Relaxed point defects in AgZn2BO4 (P21/c)

Each is one defect in a periodic cell, named by the atoms that it adds and removes. Nearby atoms may have rearranged, and its site needn't be the most stable one. Unless it was free, the lattice is the bulk crystal's, which may come from another functional.

One O vacancy (Ag8B8O31Zn16, charge +2), loosely relaxed in r2SCAN:
63
Lattice="8.3956 -4.9511 0.1071 8.3956 4.9511 0.1071 2.9232 0 10.6593" pbc="T T T"
Ag 8.44 -2.595 0.122
O 10.505 -1.894 0.178
Ag 12.657 2.303 0.176
O 10.606 3.003 0.153
Zn 6.432 1.252 1.844
Zn 10.481 -1.153 1.942
Zn 14.78 1.239 2.032
Zn 10.516 3.587 1.98
O 1.831 0.486 2.433
O 5.02 0.085 2.577
O 8.022 0.476 2.613
O 10.386 0.621 2.634
Zn 3.546 1.241 2.635
O 13.337 0.132 2.655
B 9.165 1.23 2.73
B 9.119 -3.716 2.843
B 4.957 -1.278 2.8
B 13.332 -1.231 2.798
O 6.081 2.983 2.75
O 9.177 -2.354 2.881
O 12.095 -1.858 2.897
O 9.122 2.592 2.921
O 6.102 -2.015 2.956
O 12.135 3.053 2.963
O 16.301 0.605 3.236
Zn 7.733 -1.212 3.577
Zn 11.999 1.234 3.615
Zn 7.684 3.65 3.635
O 7.991 -0.806 5.446
Ag 10.068 -0.272 5.404
O 12.006 0.572 5.427
Ag 7.487 1.304 5.417
Ag 15.807 1.391 5.404
O 15.638 -1.495 5.626
Ag 13.732 -0.628 5.589
Zn 7.751 -1.158 7.338
Zn 11.975 1.196 7.256
Zn 16.185 -1.262 7.453
O 7.616 -3.11 7.6
O 10.543 2.353 7.846
O 13.641 1.931 7.937
Zn 12.006 -3.719 7.95
O 13.669 -2.905 8.003
O 10.528 -2.58 7.963
B 14.796 1.222 8.041
B 10.576 3.707 8.033
O 3.383 -0.597 8.147
O 17.825 -0.499 8.116
B 6.394 1.265 8.084
B 10.56 -1.215 8.197
O 6.331 -0.104 8.155
O 7.595 1.923 8.188
O 9.349 -0.585 8.311
O 11.725 -0.501 8.323
O 14.873 -0.089 8.429
Zn 9.119 -3.715 8.823
Zn 5.033 -1.358 8.883
Zn 9.292 1.226 8.913
Zn 13.397 -1.169 9.055
O 9.284 -3.274 10.7
O 9.315 1.877 10.702
Ag 11.427 2.39 10.726
Ag 7.183 2.507 10.694

One Zn vacancy (Ag8B8O32Zn15, charge -2), loosely relaxed in r2SCAN:
63
Lattice="8.3956 -4.9511 0.1071 8.3956 4.9511 0.1071 2.9232 0 10.6593" pbc="T T T"
O 6.231 -3.248 0.118
Ag 4.254 -2.492 0.11
Ag 8.188 -2.402 0.143
O 10.66 3.153 0.219
Ag 3.463 1.307 0.577
Zn 6.352 1.264 1.807
O 12.368 -1.725 1.948
Zn 10.528 -1.198 1.896
O 4.929 -0.016 1.959
Zn 14.776 1.349 2.135
Zn 10.526 3.785 2.083
O 1.906 0.675 2.267
B 4.93 -1.207 2.595
B 13.428 -1.187 2.553
B 9.178 -3.632 2.741
O 10.343 0.597 2.661
O 6.164 3.015 2.701
O 7.962 0.604 2.786
B 9.147 1.278 2.815
O 13.452 0.159 2.947
O 12.132 3.076 2.93
O 9.217 -2.261 2.972
O 6.079 -1.89 2.982
O 16.368 0.641 2.968
O 9.196 2.643 3.022
Zn 7.761 -1.171 3.628
Zn 11.955 1.285 3.596
Zn 7.706 3.763 3.612
Ag 5.518 -0.076 5.328
O 11.89 0.687 5.424
Ag 9.924 4.841 5.358
O 7.643 -0.591 5.48
Ag 14.043 -0.018 5.463
Ag 9.757 0.124 5.451
O 3.519 0.509 5.453
O 16.174 -0.717 5.598
Zn 11.966 1.283 7.249
Zn 11.981 -3.77 7.307
Zn 7.694 -1.186 7.292
Zn 16.159 -1.213 7.44
O 7.575 -3.008 7.939
O 10.541 2.446 7.865
O 13.63 -2.962 7.993
O 10.573 -2.567 7.99
O 13.613 2.042 7.979
B 10.576 -1.19 8.073
O 9.38 -0.509 8.056
B 6.39 1.298 8.123
B 14.758 1.293 8.11
O 7.584 1.979 8.144
O 11.741 -0.478 8.162
B 10.543 3.772 8.226
O 6.41 -0.064 8.348
O 14.736 -0.07 8.289
O 3.277 -0.452 8.402
O 17.724 -0.539 8.422
Zn 9.193 -3.664 8.887
Zn 4.952 -1.217 8.94
Zn 9.241 1.275 8.911
Zn 13.34 -1.242 8.997
O 9.862 1.347 10.655
Ag 11.776 2.045 10.725
O 13.107 -1.846 10.767

One Zn vacancy (Ag8B8O32Zn15, charge -1, atomic moments summing to 0.9 μB), loosely relaxed in r2SCAN:
63
Lattice="8.3956 -4.9511 0.1071 8.3956 4.9511 0.1071 2.9232 0 10.6593" pbc="T T T"
O 6.249 -3.26 0.112
Ag 4.26 -2.506 0.097
Ag 8.26 -2.52 0.123
O 10.284 -1.999 0.135
O 10.673 3.161 0.212
Ag 3.374 1.375 0.811
Zn 6.361 1.311 1.767
O 12.354 -1.585 1.886
Zn 10.486 -1.119 1.884
O 4.86 0.079 1.901
Zn 14.726 1.402 2.133
Zn 10.456 3.768 2.053
O 1.864 0.654 2.391
B 4.873 -1.131 2.539
B 13.417 -1.117 2.553
O 10.316 0.646 2.668
O 6.125 3.047 2.69
B 9.127 -3.602 2.764
O 7.932 0.634 2.781
B 9.11 1.316 2.821
O 9.183 -2.224 2.924
O 6.053 -1.778 2.877
O 12.099 3.141 2.921
O 13.439 0.213 2.996
O 16.315 0.688 2.973
O 9.15 2.678 3.038
Zn 7.735 -1.134 3.618
Zn 11.923 1.354 3.629
Zn 7.657 3.793 3.617
Ag 9.908 4.864 5.336
Ag 5.527 -0.111 5.355
O 11.888 0.696 5.43
O 7.63 -0.618 5.472
Ag 14.051 0.022 5.462
Ag 9.75 0.119 5.456
O 3.523 0.439 5.491
O 16.18 -0.683 5.596
Zn 11.99 -3.792 7.345
Zn 7.732 -1.232 7.282
Zn 11.987 1.232 7.27
Zn 16.169 -1.243 7.424
O 7.597 -3.043 7.945
O 10.57 2.41 7.862
O 13.657 -2.999 7.979
O 10.604 -2.594 8.031
O 9.424 -0.528 8.017
O 13.635 1.996 7.981
B 10.613 -1.216 8.097
B 6.419 1.257 8.101
B 14.783 1.252 8.121
O 7.603 1.951 8.13
O 11.782 -0.513 8.234
B 10.573 3.737 8.203
O 6.437 -0.106 8.311
O 14.766 -0.11 8.32
O 17.76 -0.56 8.363
O 3.309 -0.489 8.386
Zn 9.201 -3.713 8.886
Zn 4.991 -1.255 8.913
Zn 9.258 1.249 8.887
Zn 13.393 -1.307 9.013
O 9.885 1.315 10.636
Ag 11.809 2.021 10.71

One B vacancy (Ag8B7O32Zn16, charge -3), loosely relaxed in r2SCAN:
63
Lattice="8.3956 -4.9511 0.1071 8.3956 4.9511 0.1071 2.9232 0 10.6593" pbc="T T T"
Ag 4.163 2.394 0.119
Ag 12.068 2.169 0.155
O 10.244 3.25 0.208
O 10.538 -1.84 0.328
Ag 7.79 3.268 0.283
Ag 9.402 -3.602 0.979
O 16.262 0.038 1.843
Zn 14.705 1.138 1.781
Zn 6.384 1.165 1.84
Zn 10.571 3.704 2.072
Zn 10.434 -1.399 2.224
O 8.07 0.418 2.417
O 5.031 0.003 2.624
O 10.42 0.507 2.643
O 6.259 -2.061 2.695
B 5.063 -1.372 2.704
B 9.207 1.153 2.667
O 12.219 -2.074 2.798
O 13.4 0 2.831
B 13.399 -1.377 2.862
O 1.963 0.324 2.937
O 9.201 2.489 2.93
O 6.177 2.867 2.855
O 12.268 2.904 2.914
Zn 7.856 3.827 3.343
Zn 3.529 1.078 3.583
Zn 11.979 1.142 3.625
Zn 7.701 -1.13 3.696
O 9.412 -1.986 3.77
Ag 8.717 -3.802 4.648
Ag 10.907 -1.231 5.235
O 16.111 -0.662 5.38
O 7.386 -0.462 5.443
Ag 14.11 0.02 5.432
Ag 5.741 0.746 5.376
O 12.257 -3.264 5.502
O 12.084 0.671 5.508
Zn 7.712 -1.137 7.157
Zn 11.984 -3.625 7.343
Zn 16.134 -1.142 7.254
Zn 11.982 1.216 7.336
O 7.576 -3.012 7.714
O 7.562 1.991 7.83
O 10.572 2.408 7.942
O 3.376 -0.479 7.986
O 13.607 2.037 8.03
B 10.583 3.784 8.007
O 9.378 -0.513 8.08
O 17.797 -0.475 8.087
B 6.387 1.311 8.103
B 14.772 1.308 8.063
O 10.591 -2.556 8.225
B 10.566 -1.183 8.247
O 13.598 -2.954 8.278
O 14.764 -0.062 8.301
O 6.447 -0.047 8.337
O 11.719 -0.448 8.434
Zn 9.097 -3.675 8.846
Zn 9.16 1.289 8.771
Zn 4.966 -1.173 8.938
Zn 13.372 -1.199 9.173
O 9.1 1.702 10.638
O 16.89 1.388 10.714

One B vacancy (Ag8B7O32Zn16, charge -2, atomic moments summing to 0.9 μB), loosely relaxed in r2SCAN:
63
Lattice="8.3956 -4.9511 0.1071 8.3956 4.9511 0.1071 2.9232 0 10.6593" pbc="T T T"
Ag 4.152 2.419 0.104
Ag 12.062 2.195 0.16
O 10.264 3.329 0.239
O 10.492 -1.887 0.34
Ag 7.917 3.188 0.258
Ag 9.35 -3.607 0.991
O 16.248 0.04 1.837
Zn 14.675 1.14 1.768
Zn 6.402 1.17 1.799
Zn 10.583 3.67 2.128
Zn 10.433 -1.351 2.213
O 8.073 0.439 2.452
O 5.028 0.009 2.565
O 6.251 -2.062 2.693
B 5.063 -1.363 2.704
O 10.425 0.535 2.675
B 9.207 1.174 2.702
O 12.203 -2.052 2.794
O 1.938 0.434 2.81
O 6.153 2.855 2.849
B 13.39 -1.367 2.861
O 13.407 0.009 2.855
O 9.198 2.514 2.966
O 12.257 2.936 2.977
Zn 7.797 3.806 3.333
Zn 3.579 1.087 3.502
Zn 7.701 -1.127 3.696
Zn 11.991 1.153 3.665
O 9.436 -1.967 3.789
Ag 8.833 -3.814 4.575
Ag 11.044 -1.304 5.255
O 16.176 -0.588 5.346
Ag 14.165 0.081 5.434
Ag 5.631 0.592 5.399
O 12.145 -3.411 5.485
O 7.316 -0.554 5.452
O 12.121 0.656 5.531
Zn 7.718 -1.139 7.187
Zn 16.157 -1.124 7.238
Zn 11.957 -3.64 7.374
Zn 11.98 1.211 7.361
O 7.569 -3.031 7.692
O 7.558 2.004 7.795
O 10.567 2.41 7.926
O 3.374 -0.481 8.046
B 10.585 3.784 8.013
O 9.376 -0.505 8.089
O 17.807 -0.462 8.064
B 6.388 1.322 8.081
B 14.769 1.294 8.066
O 13.604 2.023 8.08
O 13.592 -2.953 8.25
O 10.578 -2.554 8.243
B 10.558 -1.179 8.265
O 14.76 -0.082 8.283
O 6.46 -0.032 8.341
O 11.714 -0.45 8.453
Zn 9.079 -3.68 8.844
Zn 9.15 1.305 8.758
Zn 4.992 -1.166 8.931
Zn 13.369 -1.214 9.165
O 9.102 1.764 10.625
O 16.856 1.37 10.71

One interstitial O atom (Ag8B8O33Zn16, charge -2), loosely relaxed in r2SCAN:
65
Lattice="8.3956 -4.9511 0.1071 8.3956 4.9511 0.1071 2.9232 0 10.6593" pbc="T T T"
O 6.606 -3.212 0.112
O 9.729 2.954 0.144
O 5.866 1.711 0.174
Ag 7.784 2.547 0.212
Zn 10.672 3.656 1.612
Zn 10.572 -1.295 1.98
Zn 14.773 1.149 2.038
Zn 6.294 1.177 1.953
O 1.986 0.429 2.494
O 7.994 0.436 2.606
B 9.189 -3.85 2.692
O 13.339 0.018 2.665
O 10.357 0.461 2.697
O 9.192 -2.473 2.833
O 16.408 0.401 2.75
B 9.16 1.161 2.777
O 12.177 2.979 2.782
O 12.15 -2.012 2.892
B 4.987 -1.366 2.875
B 13.351 -1.345 2.893
O 6.128 -2.126 3.022
O 5.08 0.018 3.029
O 6.097 2.894 3.037
O 9.24 2.484 3.064
Zn 3.502 1.163 3.502
Zn 11.954 1.214 3.53
Zn 7.813 -1.3 3.604
Zn 7.821 3.621 3.61
O 3.328 0.735 5.348
O 8.095 -0.797 5.412
Ag 5.653 -0.071 5.365
Ag 10.106 -0.105 5.434
O 12.076 0.82 5.428
Ag 9.697 -4.812 5.454
Ag 14.1 0.087 5.482
O 16.108 -0.675 5.568
Zn 11.974 -3.699 7.274
Zn 7.805 -1.137 7.267
Zn 12.025 1.399 7.304
Zn 16.212 -1.146 7.44
O 6.224 0 7.63
O 13.622 -2.783 7.786
B 6.354 1.374 7.765
O 7.578 1.974 7.898
O 10.532 2.443 7.939
O 7.652 -2.918 8.016
O 10.603 -2.464 7.985
O 13.692 2.123 7.997
B 10.588 -1.096 8.15
B 14.833 1.388 8.138
O 3.391 -0.454 8.173
O 11.748 -0.366 8.218
B 10.615 3.8 8.184
O 9.377 -0.452 8.278
O 14.836 0.018 8.285
O 17.8 -0.482 8.395
Zn 9.259 -3.619 8.898
Zn 13.406 -1.123 8.88
Zn 9.118 1.356 8.985
Zn 5.064 -1.178 9.138
O 6.413 -0.538 10.534
Ag 6.038 1.483 10.623
Ag 11.499 -2.462 10.737
Ag 8.182 -1.564 10.67
O 13.439 -1.598 10.743

One interstitial O atom (Ag8B8O33Zn16, charge -1, atomic moments summing to 0.9 μB), loosely relaxed in r2SCAN:
65
Lattice="8.3956 -4.9511 0.1071 8.3956 4.9511 0.1071 2.9232 0 10.6593" pbc="T T T"
O 6.536 -3.187 0.097
Ag 3.685 1.614 0.121
O 5.897 1.669 0.161
Ag 7.67 2.928 0.284
Zn 10.606 3.642 1.669
Zn 10.569 -1.274 1.958
Zn 6.312 1.189 1.988
Zn 14.767 1.195 2.039
O 1.987 0.487 2.405
O 8.008 0.451 2.549
B 9.184 -3.811 2.657
O 13.344 0.041 2.678
O 16.408 0.427 2.733
O 10.364 0.491 2.667
B 9.168 1.184 2.716
O 9.183 -2.44 2.831
O 12.172 -2.012 2.837
O 12.161 2.983 2.766
B 4.963 -1.343 2.853
B 13.362 -1.324 2.867
O 6.113 -2.085 3.001
O 5.041 0.04 2.962
O 9.22 2.526 2.958
O 6.125 2.925 2.979
Zn 3.474 1.177 3.494
Zn 11.949 1.223 3.546
Zn 7.802 -1.271 3.588
Zn 7.827 3.663 3.626
O 3.368 0.73 5.337
O 8.038 -0.772 5.405
Ag 5.621 -0.13 5.383
Ag 10.066 -0.102 5.43
O 12.052 0.794 5.432
Ag 9.726 -4.802 5.463
Ag 14.104 0.087 5.481
O 16.135 -0.669 5.574
Zn 11.992 -3.704 7.271
Zn 7.813 -1.172 7.254
Zn 12.045 1.329 7.311
Zn 16.204 -1.172 7.437
O 6.253 -0.034 7.69
B 6.367 1.336 7.804
O 13.633 -2.835 7.852
O 7.648 -2.946 8.031
O 10.603 -2.506 7.985
O 7.583 1.955 7.953
O 13.69 2.096 8.008
O 10.583 2.399 8.021
B 14.83 1.356 8.148
B 10.59 -1.142 8.177
O 3.394 -0.468 8.166
O 11.746 -0.408 8.249
B 10.629 3.77 8.196
O 9.371 -0.508 8.321
O 14.82 -0.016 8.275
O 17.805 -0.532 8.403
Zn 9.261 -3.661 8.892
Zn 13.406 -1.167 8.932
Zn 9.169 1.323 8.943
Zn 5.049 -1.19 9.076
Ag 7.99 -1.64 10.622
O 6.263 -0.504 10.56
Ag 11.457 -2.488 10.744
O 13.431 -1.726 10.761
O 12.628 2.962 10.781

One interstitial Ag atom (Ag9B8O32Zn16, charge +1), loosely relaxed in r2SCAN:
65
Lattice="8.3956 -4.9511 0.1071 8.3956 4.9511 0.1071 2.9232 0 10.6593" pbc="T T T"
Ag 2.197 0.958 0.034
O 6.222 -3.022 0.086
O 2.198 -1.205 0.081
Ag 8.277 -2.261 0.19
O 10.573 -1.842 0.156
Ag 8.3 3.093 0.219
Zn 6.339 1.199 1.848
Zn 14.708 1.212 1.988
Zn 10.54 -1.293 2.058
Zn 10.549 3.64 2.173
O 4.926 0.028 2.539
O 7.992 0.385 2.486
O 16.363 0.399 2.637
O 10.359 0.535 2.619
B 9.123 1.14 2.612
B 9.101 -3.809 2.741
O 9.077 -2.43 2.746
O 13.336 0.02 2.69
O 9.053 2.519 2.708
B 4.942 -1.329 2.805
O 1.902 0.481 2.816
B 13.335 -1.342 2.902
O 6.089 -2.058 2.961
O 12.12 -1.997 2.958
O 6.08 2.869 2.953
O 12.132 2.957 3.023
Zn 7.74 -1.262 3.586
Zn 11.978 1.132 3.627
Zn 3.624 1.169 3.559
Zn 7.724 3.667 3.609
O 7.872 -0.723 5.419
Ag 5.741 -0.068 5.396
Ag 9.94 -0.115 5.433
O 3.637 0.556 5.372
O 16.204 -0.722 5.548
Ag 14.095 -0.092 5.52
O 12.001 0.552 5.462
Ag 9.929 4.832 5.474
Zn 11.985 -3.716 7.271
Zn 7.853 -1.26 7.261
Zn 11.983 1.195 7.276
Zn 16.212 -1.247 7.393
O 7.595 -3.01 8.037
O 13.658 -2.968 7.956
O 10.6 -2.571 8.013
O 6.404 -0.119 8.019
B 6.428 1.259 7.955
O 7.628 1.922 8.009
O 10.616 2.39 7.969
O 13.62 1.924 8.057
B 10.586 -1.21 8.23
O 3.34 -0.456 8.241
B 14.81 1.243 8.163
B 10.591 3.747 8.194
O 9.376 -0.559 8.309
O 14.833 -0.124 8.302
O 17.774 -0.556 8.39
O 11.735 -0.471 8.38
Zn 5.012 -1.281 8.738
Zn 9.219 -3.699 8.937
Zn 13.404 -1.259 8.924
Zn 9.273 1.27 8.925
Ag 7.26 -1.931 10.665
O 9.331 1.96 10.731
Ag 15.723 -2.191 10.786

One interstitial Zn atom (Ag8B8O32Zn17, charge +2), loosely relaxed in r2SCAN:
65
Lattice="8.3956 -4.9511 0.1071 8.3956 4.9511 0.1071 2.9232 0 10.6593" pbc="T T T"
O 6.283 -3.022 0.106
O 10.769 -2.058 0.191
Zn 2.502 1.026 0.269
Ag 7.44 -1.162 0.542
Ag 7.447 3.799 0.553
Zn 6.237 1.189 1.891
Zn 10.502 -1.349 2.027
Zn 14.595 1.206 1.998
Zn 10.518 3.56 1.961
O 7.966 0.313 2.302
O 1.931 0.579 2.289
O 16.344 0.315 2.45
B 9.1 1.108 2.447
B 9.051 -3.81 2.49
O 10.328 0.51 2.515
O 8.999 2.489 2.531
O 8.963 -2.457 2.64
O 4.866 0.031 2.662
B 4.85 -1.344 2.845
O 13.285 0.014 2.784
O 6.013 -2.069 2.975
B 13.271 -1.353 2.975
O 6.044 2.868 2.954
O 12.036 2.948 3.005
O 12.057 -2.001 3.054
Zn 7.7 -1.314 3.613
Zn 3.484 1.142 3.6
Zn 7.737 3.597 3.614
Zn 11.876 1.125 3.677
O 7.904 -0.733 5.387
Ag 5.662 -0.145 5.414
O 3.496 0.527 5.402
O 16.207 -0.738 5.517
Ag 9.956 -0.114 5.459
Ag 14.093 -0.055 5.539
O 11.992 0.59 5.531
Ag 9.851 4.857 5.454
Zn 7.886 -1.315 7.228
Zn 11.978 -3.774 7.329
Zn 16.224 -1.242 7.402
Zn 12.017 1.164 7.383
O 6.387 -0.159 7.845
B 6.434 1.222 7.885
O 7.632 1.884 7.938
O 7.612 -3.068 8.014
O 13.647 -3.025 8.016
O 10.635 2.382 7.993
O 10.626 -2.592 8.055
B 14.817 1.206 8.215
O 13.628 1.897 8.215
B 10.602 -1.246 8.3
O 9.377 -0.598 8.341
O 14.811 -0.173 8.304
B 10.602 3.721 8.274
O 3.334 -0.469 8.384
O 17.769 -0.594 8.472
O 11.734 -0.495 8.532
Zn 5.042 -1.264 8.777
Zn 9.252 -3.699 8.948
Zn 9.281 1.26 8.871
Zn 13.403 -1.334 8.998
Ag 7.488 -1.758 10.611
O 5.527 -0.829 10.656
O 9.346 1.884 10.731
Ag 15.838 -2.2 10.763

One interstitial B atom (Ag8B9O32Zn16, charge +3), loosely relaxed in r2SCAN:
65
Lattice="8.3956 -4.9511 0.1071 8.3956 4.9511 0.1071 2.9232 0 10.6593" pbc="T T T"
Ag 8.387 2.457 0.116
O 10.394 -1.556 0.175
O 3.157 -0.714 0.246
B 4.277 -0.086 0.664
Zn 14.678 1.12 1.918
Zn 6.221 1.179 1.904
Zn 10.422 -1.248 2.063
O 4.688 -0.157 2.06
Zn 10.535 3.716 2.068
O 8.964 2.534 2.213
O 7.896 0.386 2.34
B 9.044 1.138 2.466
O 16.359 0.452 2.645
O 6.057 2.947 2.574
B 4.787 -1.482 2.671
O 13.26 0.07 2.744
O 1.91 0.511 2.749
B 9.094 -3.772 2.785
O 5.999 -2.053 2.793
B 13.265 -1.299 2.78
O 10.217 0.545 2.802
O 12.078 -1.984 2.909
O 9.104 -2.411 2.977
O 11.999 2.902 3.052
Zn 7.648 -1.284 3.54
Zn 7.665 3.699 3.452
Zn 11.889 1.115 3.764
Zn 11.738 -3.557 3.884
O 7.705 -0.574 5.31
Ag 5.627 -0.005 5.292
O 16.079 -0.821 5.406
O 3.554 0.499 5.397
Ag 9.856 4.634 5.387
Ag 13.987 -0.026 5.543
Ag 9.775 0.206 5.496
O 11.91 0.811 5.656
Zn 7.701 -1.256 7.103
Zn 11.981 -3.796 7.336
Zn 16.13 -1.123 7.299
Zn 12.033 1.305 7.507
O 10.546 -2.566 7.786
O 13.587 -2.882 7.935
O 6.375 -0.011 7.947
B 6.359 1.36 7.896
O 7.535 -2.921 8.05
B 10.557 -1.218 8.032
O 7.549 2.065 7.962
O 9.317 -0.569 8.082
O 17.869 -0.564 8.139
O 11.661 -0.465 8.302
O 14.768 -0.033 8.254
B 14.754 1.343 8.314
B 10.627 3.787 8.446
O 3.392 -0.45 8.494
O 13.566 2.034 8.485
Zn 9.182 -3.701 8.733
Zn 9.071 1.214 8.703
O 10.647 2.385 8.717
Zn 13.34 -1.166 8.927
Zn 5.198 -1.067 9.061
Ag 9.267 -1.359 10.496
O 9.558 -3.509 10.618
Ag 11.602 -2.823 10.686
Ag 15.094 -2.607 10.695
O 8.167 0.708 10.661

O in place of one Zn atom (Ag8B8O33Zn15, charge +2), loosely relaxed in r2SCAN:
64
Lattice="8.3956 -4.9511 0.1071 8.3956 4.9511 0.1071 2.9232 0 10.6593" pbc="T T T"
O 6.307 -3.087 0.147
Ag 8.367 2.378 0.144
O 6.158 1.78 0.225
Ag 12.598 2.428 0.192
Zn 10.508 -1.217 1.816
O 1.819 0.69 1.946
Zn 10.475 3.792 1.867
O 12.352 -1.807 1.974
Zn 6.218 1.359 2.136
Zn 14.694 1.383 2.113
B 9.074 -3.684 2.416
O 8.952 -2.261 2.375
B 13.38 -1.128 2.618
O 7.892 0.508 2.565
O 10.27 0.549 2.582
B 9.067 1.226 2.615
O 9.049 2.606 2.681
O 13.288 0.226 2.822
O 16.308 0.606 2.879
O 5.972 -1.844 3.009
O 6.049 3.094 2.953
B 4.783 -1.219 3.117
O 11.966 3.18 3.093
O 4.96 0.208 3.416
Zn 7.782 -1.219 3.554
Zn 11.797 1.288 3.589
Zn 7.761 3.775 3.595
O 3.78 0.885 4.011
O 3.571 0.258 5.311
Ag 9.855 4.678 5.322
O 7.989 -0.893 5.405
Ag 9.993 -0.188 5.407
Ag 14.058 -0.118 5.446
O 11.937 0.668 5.407
O 16.213 -0.878 5.608
Ag 5.625 -0.815 5.754
Zn 11.983 1.282 7.216
Zn 11.998 -3.734 7.257
Zn 7.914 -1.251 7.278
Zn 16.237 -1.213 7.477
O 13.696 -2.92 7.689
O 13.712 2.085 7.708
O 7.644 -3.006 8.002
O 6.413 -0.072 8.038
B 6.361 1.294 8.021
B 14.829 1.315 7.979
O 10.683 -2.58 8.123
O 3.404 -0.503 8.074
O 14.783 -0.05 8.137
B 10.609 -1.193 8.238
O 10.638 2.35 8.184
B 10.623 3.736 8.235
O 11.731 -0.413 8.277
O 9.385 -0.583 8.378
O 17.818 -0.567 8.463
O 7.463 2.052 8.497
Zn 5.045 -1.288 8.839
Zn 13.393 -1.215 8.752
Zn 9.209 -3.7 8.983
Zn 9.269 1.202 9.027
O 13.523 -1.882 10.554
Ag 11.362 -2.43 10.679
Ag 15.532 -2.446 10.703
O 13.452 3.018 10.732

O in place of one Zn atom (Ag8B8O33Zn15, charge -2), loosely relaxed in r2SCAN:
64
Lattice="8.3956 -4.9511 0.1071 8.3956 4.9511 0.1071 2.9232 0 10.6593" pbc="T T T"
O 10.075 -1.741 0.141
O 6.19 -3.35 0.162
Ag 8.072 -2.322 0.198
Ag 12.6 2.376 0.243
Ag 3.056 1.411 0.345
O 10.687 3.223 0.287
O 4.593 0.478 1.636
O 5.45 -0.753 1.693
Zn 6.313 1.45 1.697
O 12.297 -1.772 2.008
Zn 10.483 -1.211 1.964
Zn 14.767 1.188 2.135
Zn 10.577 3.846 2.149
O 1.924 0.719 2.426
B 13.338 -1.182 2.592
O 10.251 0.578 2.712
O 6.125 3.088 2.735
B 9.141 -3.638 2.78
B 5.029 -1.568 2.753
O 7.858 0.645 2.78
B 9.066 1.289 2.819
O 13.318 0.173 2.937
O 16.372 0.567 2.922
O 9.105 -2.258 2.958
O 9.171 2.655 3.011
O 12.127 3.11 3.128
O 6.063 -2.234 3.341
Zn 7.682 -1.137 3.63
Zn 11.837 1.26 3.664
Zn 7.692 3.74 3.665
Ag 1.545 -0.021 5.256
Ag 5.532 0.024 5.343
Ag 14.064 0.082 5.446
O 7.639 -0.542 5.479
Ag 9.741 0.148 5.493
O 3.539 0.603 5.494
O 11.881 0.677 5.48
O 16.186 -0.639 5.613
Zn 7.689 -1.165 7.286
Zn 11.984 1.311 7.283
Zn 11.996 -3.72 7.36
Zn 16.159 -1.176 7.442
O 10.558 2.49 7.839
O 7.587 -2.979 7.95
O 13.622 2.067 8.032
O 13.635 -2.919 8.08
O 10.587 -2.535 8.055
B 10.576 -1.157 8.111
O 9.375 -0.486 8.068
B 6.402 1.329 8.145
B 14.772 1.322 8.149
O 7.599 2.003 8.109
O 11.735 -0.438 8.201
B 10.557 3.807 8.224
O 6.407 -0.041 8.329
O 14.756 -0.04 8.341
O 17.738 -0.503 8.403
O 3.289 -0.424 8.432
Zn 9.195 -3.646 8.903
Zn 9.256 1.317 8.889
Zn 4.969 -1.183 8.985
Zn 13.336 -1.179 9.032
O 9.936 1.391 10.611
Ag 11.832 2.086 10.747

O in place of one Zn atom (Ag8B8O33Zn15, charge +1, atomic moments summing to 0.9 μB), loosely relaxed in r2SCAN:
64
Lattice="8.3956 -4.9511 0.1071 8.3956 4.9511 0.1071 2.9232 0 10.6593" pbc="T T T"
O 6.323 -3.096 0.099
O 6.23 1.722 0.221
Ag 8.383 2.336 0.151
Ag 12.6 2.416 0.186
Zn 10.498 -1.214 1.822
Zn 10.451 3.808 1.883
O 1.848 0.699 1.955
O 12.34 -1.801 2.052
Zn 6.259 1.381 2.13
Zn 14.757 1.393 2.078
B 9.131 -3.661 2.508
B 13.374 -1.115 2.63
O 7.911 0.538 2.65
O 10.286 0.581 2.56
O 9.096 -2.267 2.66
B 9.087 1.252 2.668
O 13.342 0.255 2.789
O 9.098 2.628 2.791
O 16.336 0.619 2.893
O 6.019 -1.838 2.981
O 12.012 3.192 3.037
O 14.452 -1.841 3.069
B 4.829 -1.216 3.093
O 4.995 0.197 3.443
Zn 11.837 1.293 3.525
Zn 7.804 -1.205 3.623
Zn 7.759 3.797 3.607
O 3.803 0.863 4.002
O 3.577 0.225 5.295
Ag 9.85 4.709 5.331
Ag 9.951 -0.118 5.406
Ag 14.056 -0.066 5.433
O 11.934 0.701 5.357
O 7.933 -0.808 5.476
O 16.197 -0.818 5.622
Ag 5.577 -0.944 5.802
Zn 11.999 -3.738 7.214
Zn 11.961 1.267 7.186
Zn 7.879 -1.238 7.32
Zn 16.203 -1.237 7.48
O 13.681 -2.941 7.706
O 13.679 2.078 7.722
O 10.587 -2.587 7.865
O 7.612 -3.008 8.023
O 3.383 -0.517 8.049
B 6.363 1.281 8.018
B 14.802 1.309 7.997
B 10.588 -1.222 8.119
O 11.731 -0.473 8.143
O 6.377 -0.087 8.096
O 10.59 2.349 8.075
O 14.751 -0.053 8.151
B 10.593 3.727 8.185
O 9.388 -0.6 8.379
O 17.796 -0.564 8.437
O 7.499 2.014 8.402
Zn 13.368 -1.238 8.782
Zn 9.242 -3.679 8.922
Zn 5 -1.288 8.877
Zn 9.267 1.196 9.019
O 13.417 -1.818 10.591
Ag 7.104 2.462 10.616
Ag 11.353 -2.498 10.693
O 13.426 2.995 10.761
